Relaxed crystal structures

Re2Be2Si (I4/mmm), relaxed in r2SCAN:
{"group": "I4/mmm", "cell": {"a": 2.962, "c": 13.591}, "sites": [["Si", "2a", 0, 0, 0], ["Be", "4d", 0, 0.5, 0.25], ["Re", "4e", 0, 0, 0.3946]]}

W2Be2Si (I4/mmm), relaxed in r2SCAN:
{"group": "I4/mmm", "cell": {"a": 2.965, "c": 14.415}, "sites": [["Si", "2a", 0, 0, 0], ["Be", "4d", 0, 0.5, 0.25], ["W", "4e", 0, 0, 0.3951]]}

ZrOs2Si2 (P4/nmm), relaxed in r2SCAN:
{"group": "P4/nmm", "origin": 2, "cell": {"a": 4.091, "c": 9.51}, "sites": [["Zr", "2c", 0.25, 0.25, 0.7452], ["Si", "2a", 0.75, 0.25, 0], ["Os", "2c", 0.25, 0.25, 0.129], ["Os", "2b", 0.75, 0.25, 0.5], ["Si", "2c", 0.25, 0.25, 0.3715]]}
